Relaxed point defects in TaGaIrLi (F-43m)

Each is one defect in a periodic cell, named by the atoms that it adds and removes. Nearby atoms may have rearranged, and its site needn't be the most stable one. Unless it was free, the lattice is the bulk crystal's, which may come from another functional.

Ir in place of one Ga atom (Ga12Ir14Li13Ta13, charge -1, atomic moments summing to 0.9 μB), loosely relaxed in r2SCAN+rVV10:
52
Lattice="9.1507 -3.0502 0 0 -9.1507 -3.0502 -3.0502 0 -9.1507" pbc="T T T"
Ir -1.627 -7.712 -10.78
Li 4.591 -10.689 -10.679
Li 1.556 -7.645 -10.709
Ir 4.568 -7.62 -10.67
Ga 3.055 -9.165 -9.156
Ta 6.137 -9.159 -9.167
Ta -0.011 -9.092 -9.16
Ir -0.045 -6.173 -9.205
Ga 3.047 -3.045 -9.159
Ta 3.011 -6.105 -9.147
Ga 6.076 -6.103 -9.145
Ta -0.004 -3.077 -9.149
Li 4.573 -7.643 -7.652
Ir 4.583 -10.667 -7.648
Ir 1.584 -7.675 -7.56
Li -1.542 -7.645 -7.588
Li 1.524 -4.6 -7.628
Ir 4.53 -4.582 -7.624
Ir -1.573 -4.524 -7.568
Li -1.529 -1.527 -7.63
Ir 1.514 -1.519 -7.632
Ga 0.008 -9.167 -6.091
Ta 3.067 -9.167 -6.082
Ga 6.08 -9.143 -6.1
Ta 0.009 -6.103 -6.112
Ga 3.046 -6.111 -6.07
Ta 6.07 -6.085 -6.088
Ga 6.081 -3.076 -6.115
Ga -0.002 -3.033 -6.102
Ta 3.038 -3.047 -6.097
Li 4.574 -10.706 -4.564
Ir 7.612 -10.656 -4.595
Li 1.519 -7.636 -4.559
Li 7.622 -7.63 -4.611
Ir 1.513 -4.571 -4.569
Ir 7.628 -4.552 -4.583
Li 1.511 -1.494 -4.59
Ir 4.568 -7.617 -4.541
Li 4.547 -4.58 -4.543
Ga 3.038 -9.186 -3.072
Ta 6.102 -9.15 -3.051
Ga -0.027 -6.101 -3.075
Ga 6.11 -6.1 -3.066
Ta -0.014 -3.045 -3.059
Ga 3.048 -3.04 -3.073
Ta 6.106 -3.036 -3.067
Ta 3.031 -6.098 -3.003
Li 1.493 -4.546 -1.554
Ir 4.621 -4.511 -1.579
Li 7.586 -4.603 -1.534
Ir 1.524 -1.561 -1.527
Ta 9.107 -3.088 -0.036

Ir in place of one Ga atom (Ga12Ir14Li13Ta13, charge -3, atomic moments summing to 0.8 μB), loosely relaxed in r2SCAN+rVV10:
52
Lattice="9.1507 -3.0502 0 0 -9.1507 -3.0502 -3.0502 0 -9.1507" pbc="T T T"
Ir -1.618 -7.729 -10.793
Li 4.602 -10.675 -10.678
Li 1.525 -7.641 -10.714
Ir 4.56 -7.621 -10.68
Ga 3.059 -9.164 -9.163
Ta -0.008 -9.093 -9.16
Ta 6.171 -9.138 -9.17
Ir 0 -6.152 -9.155
Ga 3.046 -3.05 -9.169
Ta 2.973 -6.099 -9.142
Ga 6.063 -6.11 -9.14
Ta -0.014 -3.137 -9.146
Ir 4.593 -10.667 -7.653
Li 4.561 -7.642 -7.655
Li -1.526 -7.634 -7.619
Li 1.53 -4.582 -7.623
Ir 4.518 -4.571 -7.622
Li -1.52 -1.545 -7.633
Ir 1.521 -1.531 -7.636
Ir 1.615 -7.731 -7.539
Ir -1.643 -4.47 -7.508
Ta 0.001 -6.084 -6.166
Ga 0.011 -9.165 -6.089
Ta 3.077 -9.188 -6.069
Ga 6.079 -9.14 -6.102
Ga 3.036 -6.116 -6.075
Ta 6.044 -6.064 -6.066
Ga 6.093 -3.066 -6.123
Ga -0.008 -3.032 -6.104
Ta 3.039 -3.04 -6.097
Li 4.57 -10.732 -4.552
Ir 7.621 -10.651 -4.599
Li 1.516 -7.626 -4.573
Li 7.621 -7.635 -4.618
Ir 1.512 -4.562 -4.575
Ir 7.628 -4.551 -4.576
Li 1.505 -1.492 -4.592
Ir 4.559 -7.621 -4.531
Li 4.545 -4.567 -4.535
Ga 3.035 -9.197 -3.065
Ta 6.099 -9.154 -3.054
Ga -0.011 -6.104 -3.071
Ga 6.106 -6.102 -3.062
Ta -0.016 -3.05 -3.057
Ga 3.048 -3.045 -3.07
Ta 6.124 -3.018 -3.082
Ta 3.021 -6.084 -2.993
Ir 4.66 -4.487 -1.635
Li 1.513 -4.57 -1.545
Li 7.574 -4.612 -1.531
Ir 1.517 -1.577 -1.522
Ta 9.11 -3.091 -0.036

Ga in place of one Ir atom (Ga14Ir12Li13Ta13, charge -2), loosely relaxed in r2SCAN+rVV10:
52
Lattice="9.1507 -3.0502 0 0 -9.1507 -3.0502 -3.0502 0 -9.1507" pbc="T T T"
Ta -2.978 -9.003 -12.137
Li 4.465 -10.667 -10.713
Ir 4.53 -7.575 -10.71
Li 1.523 -7.671 -10.648
Ga -1.254 -7.899 -10.427
Ta 6.171 -9.23 -9.314
Ga 3.079 -9.149 -9.17
Ga -0.018 -6.084 -9.165
Ta 3.052 -6.081 -9.156
Ga 6.09 -6.078 -9.166
Ga 3.064 -3.05 -9.198
Ta -0.001 -3.021 -9.161
Ta 0.164 -9.324 -8.979
Li 4.629 -7.669 -7.71
Ir -1.526 -4.559 -7.654
Ir 1.54 -1.545 -7.655
Ir 4.567 -10.675 -7.645
Li -1.506 -7.649 -7.626
Ir 1.556 -7.581 -7.617
Li 1.525 -4.564 -7.646
Ir 4.575 -4.547 -7.639
Li -1.506 -1.524 -7.614
Ga 6.087 -9.127 -6.159
Ga -0.001 -9.151 -6.08
Ta 3.061 -9.141 -6.117
Ta -0.017 -6.07 -6.12
Ga 3.067 -6.072 -6.108
Ta 6.077 -6.09 -6.115
Ga -0.011 -3.069 -6.123
Ta 3.063 -3.054 -6.118
Ga 6.083 -3.046 -6.112
Li 1.541 -7.596 -4.682
Li 4.591 -10.672 -4.604
Ir 7.57 -10.628 -4.644
Ir 4.558 -7.624 -4.595
Li 7.608 -7.619 -4.591
Ir 7.59 -4.604 -4.555
Ir 1.492 -4.521 -4.615
Li 4.515 -4.63 -4.535
Li 1.623 -1.633 -4.502
Ga 3.049 -9.14 -3.092
Ta 6.089 -9.123 -3.084
Ga 3.054 -3.063 -3.057
Ta 6.087 -3.053 -3.065
Ta -0.029 -3.041 -3.058
Ta 2.917 -6.153 -2.958
Ga 0.029 -6.129 -3.036
Ga 6.046 -6.097 -3.046
Ir 4.549 -4.551 -1.533
Li 1.497 -4.455 -1.529
Li 7.666 -4.53 -1.499
Ir 1.531 -1.5 -1.539

Ga in place of one Ir atom (Ga14Ir12Li13Ta13, charge -4, atomic moments summing to 1.5 μB), loosely relaxed in r2SCAN+rVV10:
52
Lattice="9.1507 -3.0502 0 0 -9.1507 -3.0502 -3.0502 0 -9.1507" pbc="T T T"
Li 4.496 -10.676 -10.693
Li 1.543 -7.66 -10.676
Ir 4.522 -7.571 -10.711
Ga -1.354 -7.811 -10.514
Ta 6.14 -9.188 -9.261
Ga 3.062 -9.154 -9.165
Ga -0.02 -6.102 -9.178
Ga 6.092 -6.086 -9.162
Ta 0.003 -3.026 -9.158
Ga 3.081 -3.046 -9.183
Ta 0.102 -9.253 -9.053
Ta 3.056 -6.087 -9.147
Li 4.65 -7.679 -7.709
Ir 1.546 -1.551 -7.657
Ir 4.547 -10.691 -7.627
Li -1.512 -7.641 -7.617
Ir 1.564 -7.58 -7.601
Li 1.526 -4.569 -7.645
Ir 4.556 -4.573 -7.617
Ir -1.506 -4.534 -7.623
Li -1.518 -1.54 -7.614
Ga 6.088 -9.131 -6.165
Ga 0.006 -9.156 -6.097
Ta 3.069 -9.147 -6.118
Ta -0.01 -6.069 -6.115
Ga 3.065 -6.083 -6.086
Ta 6.073 -6.088 -6.105
Ta 3.065 -3.061 -6.108
Ga 0 -3.043 -6.112
Ga 6.101 -3.042 -6.112
Li 1.537 -7.617 -4.669
Li 4.587 -10.67 -4.596
Ir 7.575 -10.623 -4.649
Ir 4.582 -7.648 -4.601
Li 7.618 -7.629 -4.587
Ir 1.49 -4.518 -4.614
Li 4.513 -4.627 -4.513
Ir 7.594 -4.603 -4.547
Li 1.582 -1.59 -4.542
Ga 3.021 -9.132 -3.073
Ta 6.1 -9.136 -3.081
Ga 3.055 -3.069 -3.061
Ta 6.091 -3.056 -3.063
Ta -0.026 -3.044 -3.062
Ta 0.043 -9.067 -3.023
Ga 0.056 -6.157 -3.006
Ta 2.966 -6.131 -2.997
Ga 6.051 -6.093 -3.046
Ir 1.54 -1.533 -1.566
Li 1.503 -4.475 -1.535
Ir 4.586 -4.529 -1.514
Li 7.674 -4.54 -1.495

Ga in place of one Ir atom (Ga14Ir12Li13Ta13, charge +1, atomic moments summing to 2.1 μB), relaxed in r2SCAN+rVV10:
52
Lattice="9.1507 -3.0502 0 0 -9.1507 -3.0502 -3.0502 0 -9.1507" pbc="T T T"
Li 4.522 -10.677 -10.694
Li 1.551 -7.653 -10.664
Ir 4.565 -7.61 -10.695
Ga -1.449 -7.72 -10.616
Ga 3.069 -9.153 -9.157
Ta 6.109 -9.158 -9.164
Ga 0.002 -6.067 -9.159
Ta 3.055 -6.094 -9.159
Ga 6.1 -6.104 -9.164
Ta 0.006 -3.039 -9.16
Ga 3.055 -3.044 -9.167
Ta 0.092 -9.242 -9.061
Ir 4.576 -10.67 -7.633
Li -1.509 -7.633 -7.612
Ir 1.524 -7.605 -7.634
Li 4.577 -7.624 -7.644
Ir -1.526 -4.561 -7.632
Li 1.534 -4.57 -7.633
Ir 4.572 -4.571 -7.635
Li -1.512 -1.551 -7.624
Ir 1.523 -1.517 -7.634
Ga 0 -9.151 -6.095
Ta 3.053 -9.147 -6.112
Ga 6.096 -9.143 -6.121
Ta -0.001 -6.087 -6.108
Ga 3.052 -6.095 -6.107
Ta 6.096 -6.097 -6.11
Ga 0.005 -3.067 -6.111
Ta 3.053 -3.056 -6.112
Ga 6.076 -3.055 -6.099
Li 4.592 -10.686 -4.598
Ir 7.617 -10.642 -4.591
Li 1.532 -7.617 -4.628
Ir 4.573 -7.621 -4.583
Li 7.611 -7.618 -4.596
Ir 1.51 -4.564 -4.581
Li 4.569 -4.583 -4.576
Ir 7.613 -4.574 -4.581
Li 1.578 -1.591 -4.539
Ga 3.057 -9.158 -3.093
Ta 6.1 -9.139 -3.063
Ga -0.007 -6.089 -3.06
Ga 6.096 -6.103 -3.056
Ga 3.058 -3.056 -3.059
Ta -0.012 -3.042 -3.059
Ta 3.068 -6.099 -3.035
Ta 6.107 -3.043 -3.049
Ir 4.581 -4.557 -1.532
Li 7.621 -4.583 -1.539
Li 1.518 -4.513 -1.541
Ir 1.526 -1.52 -1.533
Ta 9.143 -3.068 -0.009

Ga in place of one Ir atom (Ga14Ir12Li13Ta13, charge -1, atomic moments summing to 0.7 μB), loosely relaxed in r2SCAN+rVV10:
52
Lattice="9.1507 -3.0502 0 0 -9.1507 -3.0502 -3.0502 0 -9.1507" pbc="T T T"
Ta -3.007 -9.045 -12.147
Li 4.473 -10.663 -10.716
Ir 4.542 -7.586 -10.702
Li 1.521 -7.67 -10.646
Ga -1.259 -7.895 -10.477
Ta 6.157 -9.206 -9.297
Ga 3.081 -9.148 -9.164
Ga -0.02 -6.078 -9.159
Ta 3.049 -6.084 -9.159
Ga 6.095 -6.08 -9.168
Ta -0.007 -3.029 -9.159
Ga 3.059 -3.05 -9.199
Ta 0.17 -9.33 -8.983
Li 4.618 -7.659 -7.694
Ir -1.533 -4.553 -7.652
Ir 1.547 -1.544 -7.655
Ir 4.569 -10.672 -7.642
Li -1.505 -7.651 -7.629
Ir 1.553 -7.585 -7.62
Li 1.526 -4.564 -7.643
Ir 4.585 -4.541 -7.648
Li -1.509 -1.524 -7.61
Ga 6.086 -9.128 -6.152
Ga -0.002 -9.151 -6.083
Ta 3.059 -9.138 -6.113
Ta -0.018 -6.071 -6.119
Ga 3.065 -6.071 -6.111
Ta 6.078 -6.093 -6.115
Ga -0.009 -3.069 -6.12
Ta 3.062 -3.055 -6.119
Ga 6.078 -3.042 -6.102
Li 1.534 -7.595 -4.672
Li 4.591 -10.679 -4.604
Ir 7.576 -10.63 -4.631
Ir 4.554 -7.617 -4.585
Li 7.608 -7.618 -4.589
Ir 7.585 -4.601 -4.558
Ir 1.496 -4.525 -4.609
Li 4.524 -4.62 -4.545
Li 1.628 -1.627 -4.498
Ga 3.06 -9.158 -3.088
Ta 6.089 -9.124 -3.08
Ga 3.056 -3.06 -3.057
Ta 6.092 -3.051 -3.065
Ta -0.028 -3.034 -3.062
Ga 0.014 -6.112 -3.038
Ta 2.956 -6.131 -2.97
Ga 6.056 -6.102 -3.042
Ir 4.544 -4.564 -1.534
Li 1.496 -4.461 -1.54
Li 7.658 -4.538 -1.513
Ir 1.528 -1.504 -1.537

Ga in place of one Ir atom (Ga14Ir12Li13Ta13, charge -3, atomic moments summing to 0.8 μB), loosely relaxed in r2SCAN+rVV10:
52
Lattice="9.1507 -3.0502 0 0 -9.1507 -3.0502 -3.0502 0 -9.1507" pbc="T T T"
Li 4.479 -10.67 -10.701
Li 1.532 -7.67 -10.662
Ir 4.526 -7.576 -10.698
Ga -1.293 -7.885 -10.508
Ta 6.181 -9.231 -9.313
Ga 3.065 -9.15 -9.165
Ga -0.015 -6.106 -9.18
Ga 6.091 -6.082 -9.165
Ta 0.007 -3.025 -9.16
Ga 3.074 -3.045 -9.186
Ta 3.047 -6.078 -9.147
Ta 0.13 -9.286 -9.015
Li 4.626 -7.669 -7.711
Ir 1.536 -1.537 -7.653
Ir 4.566 -10.668 -7.649
Li -1.508 -7.642 -7.621
Ir 1.556 -7.58 -7.599
Ir -1.52 -4.553 -7.649
Li 1.523 -4.566 -7.642
Ir 4.557 -4.572 -7.62
Li -1.512 -1.532 -7.62
Ga 6.083 -9.125 -6.163
Ga 0 -9.154 -6.082
Ta 3.06 -9.145 -6.117
Ta -0.015 -6.065 -6.118
Ga 3.061 -6.076 -6.092
Ta 6.077 -6.092 -6.106
Ga -0.007 -3.056 -6.119
Ta 3.063 -3.056 -6.111
Ga 6.096 -3.053 -6.113
Li 1.537 -7.603 -4.668
Li 4.595 -10.671 -4.603
Ir 7.571 -10.614 -4.646
Ir 4.561 -7.627 -4.589
Li 7.61 -7.622 -4.588
Ir 1.493 -4.518 -4.61
Li 4.514 -4.63 -4.519
Ir 7.594 -4.609 -4.543
Li 1.593 -1.612 -4.522
Ga 3.046 -9.142 -3.094
Ta 6.095 -9.126 -3.078
Ga 3.062 -3.059 -3.063
Ta 6.094 -3.052 -3.06
Ta -0.028 -3.046 -3.057
Ta 0.039 -9.047 -3.017
Ga 0.041 -6.137 -3.022
Ta 2.945 -6.137 -2.974
Ga 6.049 -6.095 -3.039
Li 1.511 -4.458 -1.534
Ir 4.576 -4.528 -1.525
Li 7.665 -4.541 -1.49
Ir 1.541 -1.511 -1.545

Ta in place of one Ga atom (Ga26Ir27Li27Ta28, charge +2), loosely relaxed in r2SCAN+rVV10:
108
Lattice="-9.1507 0 9.1507 0 9.1507 9.1507 -9.1507 9.1507 0" pbc="T T T"
Li -1.546 1.512 1.509
Li -4.575 4.577 1.524
Li -7.642 7.604 1.51
Ta -6.102 3.056 3.05
Ga -3.063 3.052 3.048
Ga -9.161 9.145 3.039
Ta -3.054 0.007 3.052
Ta -0.066 3.054 3.05
Ta -9.15 6.103 3.053
Ga -6.101 6.088 3.05
Ta -6.102 9.089 3.051
Li -4.576 1.526 4.575
Li -7.627 4.577 4.576
Ir -4.575 4.571 4.578
Li -1.547 4.591 4.589
Li -10.677 7.628 4.575
Ir -7.629 7.616 4.58
Li -4.561 7.604 4.591
Li -7.681 10.622 4.628
Ir -10.681 10.666 4.58
Ta -6.099 0.008 6.097
Ta -9.15 3.06 6.098
Ga -6.103 3.052 6.088
Ta -3.054 3.054 6.097
Ta -12.191 6.118 6.111
Ga -9.153 6.102 6.102
Ta -6.105 6.103 6.098
Ga -3.053 6.099 6.098
Ta -0.004 6.106 6.103
Ta -9.163 9.146 6.11
Ga -6.09 9.145 6.11
Ta -3.047 9.149 6.104
Ga -12.202 9.151 6.101
Ga -9.159 12.211 6.108
Ta -6.101 12.204 6.165
Li -7.643 1.512 7.605
Li -10.677 4.575 7.625
Ir -7.629 4.574 7.626
Li -4.562 4.592 7.605
Li -13.727 7.628 7.625
Ir -10.677 7.621 7.627
Li -7.626 7.628 7.625
Ir -4.566 7.618 7.628
Li -1.526 7.621 7.626
Ir -13.723 10.666 7.623
Li -10.677 10.677 7.625
Ir -7.629 10.667 7.631
Li -4.56 10.662 7.646
Ir -10.676 13.731 7.627
Li -7.641 13.742 7.646
Ga -9.16 3.04 9.143
Ta -6.102 3.054 9.084
Ga -12.201 6.102 9.149
Ta -9.163 6.118 9.139
Ga -6.092 6.11 9.144
Ta -3.047 6.106 9.148
Ga -15.263 9.145 9.142
Ta -12.191 9.147 9.139
Ta -0.005 9.149 9.147
Ga -12.195 12.211 9.143
Ta -12.204 3.059 9.152
Ta -15.249 6.103 9.152
Ga -9.152 9.151 9.151
Ta -6.104 9.158 9.153
Ga -3.053 9.154 9.152
Ta -9.149 12.204 9.153
Ga -6.1 12.202 9.163
Ga -9.149 15.25 9.153
Li -7.68 4.629 10.621
Li -13.673 10.622 10.622
Ir -10.678 4.574 10.673
Ir -13.723 7.617 10.673
Li -10.677 7.628 10.676
Ir -7.63 7.623 10.673
Li -4.561 7.646 10.66
Ir -16.722 10.728 10.73
Ir -10.672 10.666 10.674
Li -7.627 10.677 10.675
Ir -4.575 10.669 10.676
Ir -13.785 13.665 10.734
Li -10.655 13.742 10.661
Ir -7.627 13.722 10.676
Ir -10.676 16.769 10.666
Ta -12.204 6.103 12.197
Ga -9.159 6.11 12.21
Ta -6.102 6.169 12.201
Ga -12.193 9.145 12.212
Ta -9.149 9.158 12.198
Ga -6.101 9.164 12.2
Ta -15.252 12.191 12.204
Ta -12.135 12.205 12.201
Ga -9.139 12.202 12.203
Ga -12.195 15.261 12.192
Ir -10.675 7.618 13.737
Li -7.642 7.646 13.741
Ir -13.779 10.726 13.674
Li -10.656 10.662 13.742
Ir -7.626 10.669 13.728
Ir -16.72 13.667 13.67
Ir -10.674 13.724 13.731
Ir -13.723 16.774 13.731
Li -13.672 13.78 13.78
Ga -9.15 9.154 15.25
Ga -12.194 12.19 15.259
Ga -15.261 15.261 15.258
Ir -10.676 10.663 16.778
Ir -13.723 13.724 16.78
Ir -16.787 16.769 16.777

Ir in place of one Li atom (Ga27Ir28Li26Ta27, charge +2), loosely relaxed in r2SCAN+rVV10:
108
Lattice="-9.1507 0 9.1507 0 9.1507 9.1507 -9.1507 9.1507 0" pbc="T T T"
Li -1.526 1.525 1.527
Li -4.574 4.576 1.528
Li -7.624 7.624 1.525
Ta -3.053 0.005 3.052
Ta -6.099 3.058 3.051
Ga -3.051 3.052 3.053
Ta -9.15 6.107 3.052
Ga -6.099 6.1 3.052
Ga -9.151 9.151 3.052
Li -4.575 1.528 4.575
Li -7.621 4.576 4.576
Ir -4.573 4.568 4.577
Li -1.528 4.576 4.574
Li -10.662 7.637 4.575
Ir -7.624 7.617 4.577
Li -4.575 7.62 4.575
Ir -10.675 10.668 4.576
Li -7.637 10.662 4.574
Ta -6.098 0.006 6.098
Ta -9.15 3.059 6.099
Ga -6.098 3.053 6.099
Ta -3.051 3.058 6.099
Ta -12.171 6.132 6.13
Ga -9.147 6.104 6.106
Ta -6.101 6.107 6.1
Ga -3.05 6.099 6.1
Ga -6.102 9.148 6.103
Ga -12.2 9.151 6.101
Ta -9.152 9.161 6.102
Ga -9.151 12.203 6.099
Ta -6.121 12.184 6.122
Li -7.623 1.525 7.624
Li -10.661 4.572 7.639
Ir -7.622 4.566 7.626
Li -4.575 4.576 7.622
Li -13.725 7.637 7.638
Ir -10.665 7.629 7.636
Li -7.626 7.627 7.627
Ir -4.573 7.616 7.628
Li -1.525 7.624 7.625
Ir -13.725 10.669 7.626
Li -10.676 10.677 7.625
Ir -7.628 10.666 7.631
Li -4.572 10.662 7.638
Ir -10.674 13.718 7.627
Li -7.637 13.726 7.637
Ga -6.104 6.104 9.149
Ta -12.2 9.161 9.15
Ta -9.151 0.006 9.151
Ta -12.203 3.059 9.152
Ga -9.15 3.05 9.151
Ta -6.099 3.059 9.15
Ta -15.25 6.107 9.151
Ga -12.196 6.104 9.154
Ta -9.151 6.109 9.15
Ta -3.052 6.106 9.15
Ga -15.25 9.151 9.151
Ga -9.151 9.155 9.151
Ta -6.103 9.16 9.151
Ga -3.05 9.151 9.152
Ga -12.202 12.202 9.15
Ta -9.152 12.207 9.15
Ga -6.099 12.201 9.153
Ga -9.15 15.25 9.151
Ir -10.675 4.567 10.678
Li -7.638 4.572 10.662
Ir -13.723 7.617 10.677
Li -10.674 7.627 10.674
Ir -7.634 7.63 10.667
Li -4.574 7.637 10.662
Ir -16.78 10.662 10.671
Li -13.727 10.663 10.664
Ir -10.67 10.665 10.674
Li -7.624 10.677 10.676
Ir -4.572 10.669 10.678
Ir -13.73 13.722 10.696
Li -10.663 13.727 10.664
Ir -7.624 13.717 10.678
Ir -10.668 16.773 10.672
Ta -9.152 3.059 12.203
Ta -12.201 6.107 12.201
Ga -9.153 6.104 12.197
Ta -6.131 6.134 12.17
Ga -12.198 9.148 12.2
Ta -15.251 9.155 12.202
Ta -9.151 9.16 12.198
Ga -6.101 9.152 12.2
Ga -15.291 12.159 12.162
Ta -12.181 12.185 12.181
Ga -9.148 12.201 12.203
Ga -12.158 15.293 12.16
Ir -10.673 7.617 13.727
Li -7.637 7.637 13.726
Ir -13.724 10.676 13.728
Li -10.663 10.663 13.728
Ir -7.622 10.668 13.729
Ir -16.756 13.721 13.722
Ir -13.726 13.738 13.725
Ir -10.689 13.72 13.734
Ir -13.725 16.744 13.726
Ta -9.152 6.106 15.25
Ta -12.202 9.154 15.251
Ga -9.15 9.151 15.251
Ga -12.16 12.16 15.292
Ga -15.292 15.293 15.294
Ir -10.667 10.662 16.784
Ir -13.719 13.719 16.763
Ir -16.78 16.774 16.783

Ga in place of one Ir atom (Ga28Ir26Li27Ta27, charge +4), relaxed in r2SCAN+rVV10:
108
Lattice="-9.1507 0 9.1507 0 9.1507 9.1507 -9.1507 9.1507 0" pbc="T T T"
Li -1.573 1.529 1.524
Li -4.58 4.57 1.524
Li -7.624 7.568 1.527
Ta -3.058 0.009 3.049
Ta -6.103 3.054 3.049
Ga -3.072 3.051 3.052
Ta -0.048 3.102 3.099
Ga -6.098 6.079 3.053
Ga -9.183 9.12 3.085
Ta -6.056 9.11 3.095
Li -4.58 1.523 4.572
Li -7.627 4.57 4.572
Ir -4.572 4.57 4.579
Li -1.562 4.613 4.613
Li -10.694 7.612 4.595
Ir -7.612 7.632 4.561
Li -4.537 7.588 4.615
Ir -10.66 10.68 4.565
Li -7.625 10.681 4.629
Ta -6.102 0.009 6.093
Ga -6.099 3.051 6.08
Ta -12.201 6.11 6.101
Ga -9.147 6.104 6.101
Ta -6.114 6.105 6.102
Ga -3.05 6.102 6.102
Ga -12.201 9.154 6.101
Ta -9.149 9.159 6.11
Ga -6.099 9.15 6.121
Ta -12.201 12.192 6.101
Ga -9.151 12.202 6.125
Ta -6.098 12.209 6.112
Li -7.627 1.53 7.577
Li -10.696 4.6 7.606
Ir -7.614 4.553 7.641
Li -4.538 4.612 7.59
Li -13.707 7.612 7.607
Ir -10.671 7.623 7.631
Li -7.627 7.633 7.632
Ir -4.572 7.618 7.626
Li -1.562 7.588 7.589
Ir -13.737 10.68 7.641
Li -10.671 10.674 7.631
Ir -7.623 10.668 7.624
Li -4.581 10.677 7.634
Ir -10.676 13.721 7.626
Li -7.623 13.722 7.631
Ga -9.184 3.086 9.118
Ta -6.051 3.102 9.105
Ga -15.218 9.119 9.119
Ta -0.044 9.109 9.108
Ta -3.061 12.209 9.149
Ga -12.202 6.105 9.155
Ta -9.151 6.116 9.151
Ga -6.099 6.122 9.152
Ta -12.192 9.159 9.153
Ga -9.146 9.155 9.156
Ta -6.102 9.158 9.153
Ga -3.069 9.15 9.152
Ga -12.178 12.202 9.151
Ta -9.148 12.205 9.154
Ga -6.104 12.196 9.157
Ga -9.152 15.229 9.15
Ta -6.1 15.246 9.151
Ta -12.201 15.256 9.165
Ir -10.662 4.554 10.688
Li -7.625 4.624 10.675
Ir -13.742 7.632 10.69
Li -10.67 7.633 10.675
Ir -7.624 7.613 10.679
Li -4.58 7.633 10.68
Ga -16.779 10.699 10.675
Li -13.672 10.679 10.679
Ir -10.678 10.668 10.68
Li -7.625 10.675 10.677
Ir -4.57 10.668 10.677
Ir -13.736 13.704 10.669
Li -10.671 13.722 10.679
Ir -7.624 13.723 10.679
Ir -10.657 16.782 10.667
Ta -12.2 6.105 12.188
Ga -9.15 6.122 12.203
Ta -6.101 6.116 12.202
Ga -12.181 9.15 12.203
Ta -9.149 9.158 12.2
Ga -6.103 9.154 12.199
Ga -15.217 12.236 12.236
Ta -12.19 12.209 12.204
Ga -9.145 12.196 12.198
Ta -9.151 15.246 12.202
Ga -12.2 15.255 12.2
Ir -10.676 7.618 13.73
Li -7.623 7.633 13.722
Ir -13.74 10.66 13.713
Li -10.668 10.677 13.721
Ir -7.625 10.668 13.733
Ir -16.785 13.704 13.717
Ir -10.67 13.716 13.724
Li -13.706 13.75 13.747
Ir -13.727 16.774 13.725
Ga -9.15 9.15 15.234
Ta -9.153 12.209 15.241
Ta -12.2 9.17 15.252
Ga -12.201 12.198 15.252
Ta -18.288 15.256 15.251
Ga -15.253 15.255 15.253
Ir -10.659 10.66 16.794
Ir -13.729 13.716 16.783
Ir -16.787 16.782 16.796

Ga in place of one Li atom (Ga28Ir27Li26Ta27, charge +2), relaxed in r2SCAN+rVV10:
108
Lattice="-9.1507 0 9.1507 0 9.1507 9.1507 -9.1507 9.1507 0" pbc="T T T"
Li -1.527 1.529 1.528
Li -4.577 4.577 1.532
Li -7.627 7.627 1.527
Ta -3.052 0.01 3.052
Ta -6.103 3.06 3.052
Ga -3.053 3.055 3.055
Ta -9.151 6.109 3.052
Ga -6.102 6.101 3.052
Ga -9.152 9.153 3.055
Ta -6.102 9.154 3.053
Li -4.576 1.531 4.577
Li -7.621 4.577 4.576
Ir -4.575 4.57 4.578
Li -1.53 4.577 4.578
Li -10.668 7.637 4.576
Ir -7.624 7.618 4.578
Li -4.576 7.62 4.577
Ir -10.675 10.67 4.578
Li -7.636 10.667 4.578
Ta -6.103 0.011 6.102
Ta -9.151 3.062 6.101
Ga -6.099 3.055 6.101
Ta -3.053 3.06 6.102
Ta -12.181 6.135 6.124
Ga -9.148 6.107 6.106
Ta -6.102 6.11 6.102
Ga -3.051 6.101 6.103
Ga -6.106 9.147 6.107
Ga -12.198 9.159 6.107
Ta -9.152 9.159 6.101
Ta -3.054 9.155 6.101
Ga -9.158 12.198 6.108
Ta -6.128 12.186 6.128
Li -7.625 1.529 7.626
Li -10.669 4.579 7.636
Ir -7.624 4.567 7.628
Li -4.575 4.577 7.622
Li -13.729 7.636 7.636
Ir -10.67 7.623 7.636
Li -7.627 7.628 7.628
Ir -4.574 7.617 7.628
Li -1.527 7.627 7.627
Ir -13.727 10.67 7.629
Li -10.675 10.676 7.629
Ir -7.631 10.663 7.636
Li -4.577 10.667 7.637
Ir -10.675 13.721 7.629
Li -7.636 13.73 7.637
Ga -6.105 6.106 9.15
Ga -12.197 12.199 9.146
Ta -9.153 0.011 9.152
Ta -12.204 3.06 9.155
Ga -9.152 3.056 9.153
Ta -6.101 3.061 9.15
Ta -15.255 6.11 9.155
Ga -12.197 6.108 9.158
Ta -9.152 6.11 9.152
Ta -3.053 6.109 9.151
Ga -15.251 9.153 9.153
Ta -12.203 9.16 9.153
Ga -9.151 9.155 9.151
Ta -6.102 9.159 9.152
Ga -3.053 9.153 9.153
Ta -9.153 12.212 9.152
Ga -6.107 12.198 9.16
Ga -9.152 15.251 9.153
Ir -10.676 4.568 10.681
Li -7.635 4.578 10.67
Ir -13.726 7.619 10.68
Li -10.675 7.629 10.676
Ir -7.632 7.624 10.673
Li -4.575 7.637 10.669
Ir -16.783 10.664 10.672
Li -13.728 10.667 10.668
Ir -10.668 10.662 10.673
Li -7.628 10.676 10.676
Ir -4.574 10.67 10.68
Ir -13.723 13.717 10.693
Li -10.666 13.731 10.667
Ir -7.626 13.721 10.679
Ir -10.668 16.779 10.671
Ta -9.155 3.06 12.204
Ta -12.203 6.11 12.203
Ga -9.156 6.107 12.199
Ta -6.126 6.137 12.18
Ga -12.197 9.146 12.199
Ta -9.153 9.16 12.203
Ga -6.106 9.159 12.199
Ga -15.293 12.161 12.166
Ta -12.173 12.183 12.174
Ga -9.145 12.198 12.198
Ga -12.162 15.294 12.165
Ir -10.676 7.618 13.73
Li -7.635 7.636 13.731
Ir -13.725 10.672 13.728
Li -10.666 10.667 13.729
Ir -7.625 10.67 13.731
Ir -16.767 13.72 13.731
Ga -13.722 13.72 13.72
Ir -10.686 13.718 13.727
Ir -13.726 16.759 13.731
Ta -9.155 6.11 15.254
Ga -9.152 9.153 15.252
Ga -12.165 12.162 15.293
Ga -15.289 15.289 15.292
Ir -10.668 10.664 16.787
Ir -13.727 13.72 16.774
Ir -16.783 16.779 16.787
